Relaxed surfaces of ZrHf3O (R-3)

Miller indices refer to the conventional cell with roughly a = 11.2 Å, c = 15.3 Å. A slab's termination, or an adsorbate's site, needn't be the most stable one. Unless it was free, the lattice is the bulk crystal's, which may come from another functional.

A (4-2-23) slab (54 Hf, 18 O and 18 Zr atoms), relaxed in RPBE with the first 30 atoms held:
90
Lattice="12.2463 0 0 5.2113 18.8615 0 0 0 21.4272" pbc="T T F"
O 3.062 7.613 9.98
O 9.185 7.613 9.98
O 5.667 17.044 9.98
Hf 11.625 1.871 11.03
Zr 6.336 5.027 11.014
Hf 12.49 4.999 11.027
Zr 13.324 8.147 11.009
Hf 7.25 8.193 11.007
Hf 8.073 11.313 11.026
Zr 14.205 11.304 10.994
Hf 8.973 14.402 10.993
Hf 15.067 14.424 11.006
Hf 9.85 17.582 11.017
Hf 15.952 17.599 10.993
Hf 5.471 1.863 11.06
O 3.518 0.72 11.22
O 9.641 0.72 11.22
O 6.123 10.151 11.22
Hf 2.396 2.719 11.423
Hf 8.541 2.702 11.447
Hf 3.273 5.899 11.447
Hf 9.426 5.877 11.434
Hf 4.174 8.988 11.414
Zr 10.287 8.997 11.446
Hf 4.997 12.108 11.433
Zr 11.169 12.154 11.431
Zr 5.91 15.274 11.426
Hf 12.002 15.303 11.413
Hf 6.776 18.439 11.38
Hf 12.868 18.431 11.41
O 2.989 2.479 7.739
O 9.215 2.535 7.743
O 11.698 12.052 7.825
O 12.269 5.125 8.513
Hf 9.86 12.635 8.514
O 14.871 14.54 8.501
O 8.723 14.57 8.523
Zr 7.321 3.063 8.57
Hf 1.217 3.178 8.566
Zr 8.081 6.201 8.636
Hf 2.873 9.412 8.645
Hf 4.539 15.666 8.649
Zr 5.445 18.82 8.649
Hf 1.941 6.243 8.695
Hf 8.923 9.393 8.657
Hf 3.74 12.534 8.686
Hf 10.728 15.728 8.698
Hf 11.606 18.768 8.74
Hf 10.327 3.899 8.84
Hf 3.284 0.833 8.948
Zr 4.135 3.925 8.859
Zr 12.01 10.218 8.853
Hf 12.928 13.388 8.855
Hf 9.41 0.854 8.95
Hf 11.094 6.982 9.015
Zr 5.034 7.125 8.993
Hf 5.844 10.252 8.977
Hf 6.735 13.395 9.05
Hf 7.572 16.41 9.005
Hf 13.737 16.487 8.995
O 6.587 3.265 12.471
O 9.191 12.698 12.454
O 15.303 12.695 12.489
Hf 10.776 3.793 13.439
Hf 4.66 3.872 13.434
Hf 11.615 6.837 13.401
Hf 5.51 6.923 13.414
Zr 7.237 13.221 13.449
Hf 13.388 13.321 13.436
Hf 14.241 16.338 13.406
Zr 8.182 16.352 13.401
Hf 3.838 0.683 13.456
Hf 9.922 0.668 13.452
Hf 6.41 10.04 13.464
Zr 12.538 10.071 13.48
Hf 11.161 17.227 13.744
Hf 0.659 1.533 13.767
Hf 1.537 4.613 13.768
Hf 7.718 4.656 13.776
Hf 2.431 7.764 13.784
Hf 8.544 7.786 13.762
Hf 3.288 10.894 13.817
Hf 9.383 10.913 13.801
Zr 4.14 14.113 13.844
Hf 10.318 14.069 13.771
Zr 5.01 17.298 13.783
Zr 6.786 1.505 13.891
O 3.504 5.725 13.906
O 9.631 5.774 13.927
O 12.228 15.2 13.93

A (4-2-23) slab (54 Hf, 18 O and 18 Zr atoms), relaxed in RPBE with the first 33 atoms held:
90
Lattice="12.2463 0 0 5.2113 18.8615 0 0 0 21.4272" pbc="T T F"
O 2.989 2.479 6.489
O 9.215 2.535 6.493
O 11.698 12.052 6.575
Zr 7.321 3.063 7.32
Hf 1.217 3.178 7.316
O 12.269 5.125 7.263
Hf 9.86 12.635 7.264
O 14.871 14.54 7.251
O 8.723 14.57 7.273
Hf 1.941 6.243 7.445
Zr 8.081 6.201 7.386
Hf 2.873 9.412 7.395
Hf 8.923 9.393 7.407
Hf 3.74 12.534 7.436
Hf 4.539 15.666 7.399
Hf 10.728 15.728 7.448
Zr 5.445 18.82 7.399
Hf 11.606 18.768 7.49
Zr 4.135 3.925 7.609
Hf 10.327 3.899 7.59
Zr 12.01 10.218 7.603
Hf 12.928 13.388 7.605
Hf 3.284 0.833 7.698
Hf 9.41 0.854 7.7
Zr 5.034 7.125 7.743
Hf 5.844 10.252 7.727
Hf 13.737 16.487 7.745
Hf 11.094 6.982 7.765
Hf 6.735 13.395 7.8
Hf 7.572 16.41 7.755
O 3.062 7.613 8.73
O 9.185 7.613 8.73
O 5.667 17.044 8.73
Zr 14.23 11.343 9.645
Hf 5.486 1.854 9.737
Hf 11.66 1.871 9.659
Zr 6.354 5.022 9.723
Hf 7.226 8.17 9.733
Hf 8.095 11.317 9.736
Hf 8.954 14.425 9.747
Hf 9.835 17.553 9.745
Hf 12.461 5.024 9.802
Zr 13.34 8.217 9.772
Hf 15.085 14.417 9.757
Hf 15.973 17.596 9.758
O 3.516 0.701 9.952
O 9.636 0.701 9.958
O 6.125 10.159 9.972
Hf 12.047 15.248 10.129
Hf 2.403 2.746 10.191
Hf 8.514 2.685 10.17
Hf 9.435 5.846 10.154
Hf 3.298 5.882 10.194
Hf 4.157 8.977 10.198
Hf 5.004 12.121 10.234
Zr 11.177 12.077 10.215
Zr 5.888 15.306 10.228
Hf 12.83 18.403 10.217
Hf 6.75 18.456 10.169
Zr 10.232 8.964 10.274
O 6.579 3.257 11.198
O 9.196 12.689 11.199
O 15.304 12.685 11.245
Hf 3.849 0.684 12.174
Hf 9.931 0.678 12.167
Hf 10.782 3.784 12.161
Hf 4.668 3.855 12.158
Hf 11.603 6.826 12.166
Hf 5.51 6.907 12.173
Hf 6.413 10.028 12.2
Zr 12.548 10.078 12.248
Zr 7.246 13.211 12.201
Hf 13.393 13.301 12.176
Hf 14.236 16.321 12.164
Zr 8.175 16.351 12.18
Hf 0.65 1.542 12.48
Hf 1.542 4.622 12.521
Hf 7.719 4.636 12.505
Hf 2.428 7.748 12.539
Hf 8.521 7.748 12.514
Hf 10.323 14.05 12.51
Hf 11.139 17.182 12.481
Zr 6.782 1.497 12.617
Hf 3.275 10.881 12.563
Hf 9.37 10.908 12.562
Zr 4.134 14.106 12.617
Zr 4.995 17.298 12.558
O 3.519 5.717 12.657
O 9.628 5.75 12.677
O 12.228 15.173 12.682

A (4-2-23) slab with H added as an adsorbate (1 H, 54 Hf, 18 O and 18 Zr atoms), relaxed in RPBE with the first 33 atoms held:
91
Lattice="12.2463 0 0 5.2113 18.8615 0 0 0 21.4272" pbc="T T F"
O 2.989 2.479 6.489
O 9.215 2.535 6.493
O 11.698 12.052 6.575
Zr 7.321 3.063 7.32
Hf 1.217 3.178 7.316
O 12.269 5.125 7.263
Hf 9.86 12.635 7.264
O 14.871 14.54 7.251
O 8.723 14.57 7.273
Hf 1.941 6.243 7.445
Zr 8.081 6.201 7.386
Hf 2.873 9.412 7.395
Hf 8.923 9.393 7.407
Hf 3.74 12.534 7.436
Hf 4.539 15.666 7.399
Hf 10.728 15.728 7.448
Zr 5.445 18.82 7.399
Hf 11.606 18.768 7.49
Zr 4.135 3.925 7.609
Hf 10.327 3.899 7.59
Zr 12.01 10.218 7.603
Hf 12.928 13.388 7.605
Hf 3.284 0.833 7.698
Hf 9.41 0.854 7.7
Zr 5.034 7.125 7.743
Hf 5.844 10.252 7.727
Hf 13.737 16.487 7.745
Hf 11.094 6.982 7.765
Hf 6.735 13.395 7.8
Hf 7.572 16.41 7.755
O 3.062 7.613 8.73
O 9.185 7.613 8.73
O 5.667 17.044 8.73
Zr 14.229 11.344 9.643
Hf 5.483 1.85 9.737
Hf 11.659 1.872 9.658
Zr 6.35 5.011 9.715
Hf 7.23 8.168 9.738
Hf 8.1 11.324 9.722
Hf 9.835 17.552 9.745
Hf 12.459 5.024 9.801
Zr 13.342 8.222 9.774
Hf 8.957 14.428 9.75
Hf 15.085 14.418 9.757
Hf 15.973 17.596 9.758
O 3.514 0.7 9.952
O 9.637 0.7 9.959
O 6.128 10.159 9.975
Hf 9.428 5.835 10.146
Hf 12.051 15.249 10.129
Hf 2.403 2.749 10.192
Hf 8.511 2.681 10.169
Hf 3.298 5.882 10.194
Hf 4.162 8.973 10.197
Hf 5.005 12.124 10.227
Zr 11.188 12.083 10.206
Zr 5.889 15.31 10.228
Hf 12.832 18.4 10.215
Hf 6.749 18.46 10.168
Zr 10.225 8.969 10.277
O 6.575 3.25 11.194
O 9.205 12.69 11.204
O 15.31 12.679 11.246
Hf 3.845 0.683 12.174
Hf 9.932 0.679 12.167
Hf 10.777 3.789 12.156
Hf 4.669 3.858 12.159
Hf 11.605 6.831 12.161
Hf 5.523 6.894 12.156
Hf 6.413 10.022 12.176
Zr 12.544 10.085 12.244
Zr 7.241 13.218 12.194
Hf 13.399 13.297 12.176
Hf 14.24 16.319 12.166
Zr 8.173 16.353 12.181
Hf 0.65 1.549 12.481
Hf 1.541 4.63 12.521
Hf 7.71 4.627 12.507
Hf 8.55 7.739 12.54
Hf 2.435 7.753 12.539
Hf 9.384 10.931 12.538
Hf 10.326 14.059 12.515
Hf 11.141 17.184 12.479
Zr 6.781 1.493 12.614
Hf 3.289 10.88 12.57
Zr 4.14 14.1 12.62
Zr 4.996 17.299 12.559
O 3.524 5.727 12.658
O 9.608 5.759 12.659
O 12.234 15.173 12.684
H 8.058 9.555 13.463

A (4-2-23) slab with H added as an adsorbate (1 H, 54 Hf, 18 O and 18 Zr atoms), relaxed in RPBE with the first 33 atoms held:
91
Lattice="12.2463 0 0 5.2113 18.8615 0 0 0 21.4272" pbc="T T F"
O 2.989 2.479 6.489
O 9.215 2.535 6.493
O 11.698 12.052 6.575
Zr 7.321 3.063 7.32
Hf 1.217 3.178 7.316
O 12.269 5.125 7.263
Hf 9.86 12.635 7.264
O 14.871 14.54 7.251
O 8.723 14.57 7.273
Hf 1.941 6.243 7.445
Zr 8.081 6.201 7.386
Hf 2.873 9.412 7.395
Hf 8.923 9.393 7.407
Hf 3.74 12.534 7.436
Hf 4.539 15.666 7.399
Hf 10.728 15.728 7.448
Zr 5.445 18.82 7.399
Hf 11.606 18.768 7.49
Zr 4.135 3.925 7.609
Hf 10.327 3.899 7.59
Zr 12.01 10.218 7.603
Hf 12.928 13.388 7.605
Hf 3.284 0.833 7.698
Hf 9.41 0.854 7.7
Zr 5.034 7.125 7.743
Hf 5.844 10.252 7.727
Hf 13.737 16.487 7.745
Hf 11.094 6.982 7.765
Hf 6.735 13.395 7.8
Hf 7.572 16.41 7.755
O 3.062 7.613 8.73
O 9.185 7.613 8.73
O 5.667 17.044 8.73
Zr 14.228 11.344 9.648
Hf 5.494 1.867 9.719
Hf 11.665 1.869 9.656
Zr 6.354 5.023 9.724
Hf 7.225 8.17 9.733
Hf 8.093 11.313 9.734
Hf 8.952 14.416 9.742
Hf 12.463 5.025 9.803
Zr 13.341 8.217 9.771
Hf 15.082 14.418 9.756
Hf 9.848 17.555 9.753
Hf 15.974 17.601 9.758
O 3.52 0.707 9.95
O 9.639 0.704 9.957
O 6.124 10.158 9.973
Hf 12.043 15.247 10.129
Hf 2.407 2.746 10.191
Hf 8.528 2.696 10.162
Hf 3.299 5.889 10.198
Hf 9.44 5.851 10.158
Hf 4.156 8.981 10.198
Hf 5.002 12.123 10.233
Zr 11.177 12.077 10.215
Zr 5.883 15.306 10.227
Hf 12.831 18.413 10.22
Hf 6.756 18.459 10.169
Zr 10.234 8.966 10.273
O 6.594 3.263 11.209
O 9.193 12.684 11.193
O 15.3 12.69 11.247
Hf 3.867 0.662 12.147
Hf 9.936 0.678 12.168
Hf 10.786 3.789 12.16
Hf 4.67 3.86 12.15
Hf 11.606 6.826 12.168
Hf 5.509 6.906 12.175
Hf 6.412 10.031 12.2
Zr 12.547 10.086 12.249
Zr 7.245 13.209 12.198
Hf 13.388 13.309 12.175
Zr 8.183 16.333 12.152
Hf 14.247 16.336 12.161
Hf 0.669 1.546 12.478
Hf 1.545 4.629 12.527
Hf 7.724 4.651 12.509
Hf 2.43 7.755 12.539
Hf 8.525 7.757 12.512
Hf 10.311 14.045 12.513
Hf 11.172 17.18 12.523
Zr 6.817 1.509 12.587
Hf 3.272 10.887 12.566
Hf 9.37 10.908 12.562
Zr 4.134 14.113 12.612
Zr 5.004 17.309 12.564
O 3.523 5.721 12.659
O 9.634 5.756 12.68
O 12.208 15.188 12.67
H 5.446 0.114 13.481

A (4-2-23) slab with H added as an adsorbate (1 H, 54 Hf, 18 O and 18 Zr atoms), relaxed in RPBE with the first 57 atoms held:
91
Lattice="12.2463 0 0 5.2113 18.8615 0 0 0 21.4272" pbc="T T F"
O 12.228 15.2 6.247
Zr 6.786 1.505 6.286
O 3.504 5.725 6.271
O 9.631 5.774 6.25
Zr 4.14 14.113 6.333
Hf 0.659 1.533 6.41
Hf 1.537 4.613 6.409
Hf 7.718 4.656 6.401
Hf 2.431 7.764 6.393
Hf 8.544 7.786 6.415
Hf 3.288 10.894 6.361
Hf 9.383 10.913 6.376
Hf 10.318 14.069 6.406
Hf 11.161 17.227 6.433
Zr 5.01 17.298 6.394
Hf 3.838 0.683 6.721
Hf 9.922 0.668 6.725
Hf 10.776 3.793 6.739
Hf 4.66 3.872 6.743
Hf 6.41 10.04 6.713
Zr 12.538 10.071 6.697
Zr 7.237 13.221 6.729
Hf 13.388 13.321 6.742
Hf 11.615 6.837 6.776
Hf 5.51 6.923 6.763
Hf 14.241 16.338 6.771
Zr 8.182 16.352 6.776
O 6.587 3.265 7.706
O 9.191 12.698 7.723
O 15.303 12.695 7.688
Hf 8.541 2.702 8.73
Hf 3.273 5.899 8.73
Hf 9.426 5.877 8.744
Zr 10.287 8.997 8.731
Hf 4.997 12.108 8.744
Zr 11.169 12.154 8.747
Hf 2.396 2.719 8.754
Hf 4.174 8.988 8.764
Zr 5.91 15.274 8.751
Hf 12.002 15.303 8.764
Hf 6.776 18.439 8.797
Hf 12.868 18.431 8.767
O 3.518 0.72 8.957
O 9.641 0.72 8.957
O 6.123 10.151 8.957
Hf 5.471 1.863 9.118
Hf 11.625 1.871 9.147
Zr 6.336 5.027 9.163
Hf 12.49 4.999 9.15
Zr 13.324 8.147 9.168
Hf 7.25 8.193 9.171
Hf 8.073 11.313 9.151
Zr 14.205 11.304 9.183
Hf 8.973 14.402 9.184
Hf 15.067 14.424 9.171
Hf 9.85 17.582 9.161
Hf 15.952 17.599 9.184
O 3.062 7.609 10.225
O 9.191 7.607 10.219
O 5.678 17.037 10.193
Hf 6.73 13.403 11.119
Hf 3.286 0.831 11.228
Hf 9.411 0.851 11.227
Hf 11.098 6.98 11.169
Zr 5.049 7.116 11.182
Hf 5.855 10.253 11.181
Hf 7.575 16.407 11.172
Hf 13.741 16.484 11.177
Zr 4.135 3.921 11.32
Hf 10.326 3.895 11.341
Zr 12.021 10.216 11.324
Hf 12.926 13.379 11.323
Hf 11.607 18.763 11.438
Hf 1.945 6.229 11.492
Hf 2.867 9.394 11.514
Hf 8.917 9.393 11.528
Hf 3.721 12.549 11.515
Hf 4.551 15.673 11.532
Hf 10.729 15.72 11.479
Zr 5.447 18.818 11.523
Zr 7.323 3.064 11.607
Hf 1.219 3.172 11.614
Zr 8.08 6.2 11.551
O 12.267 5.123 11.667
Hf 9.861 12.627 11.666
O 14.891 14.528 11.657
O 8.719 14.559 11.656
O 2.989 2.472 12.44
O 9.214 2.53 12.437
H 4.193 10.751 12.447
O 11.698 12.048 12.357
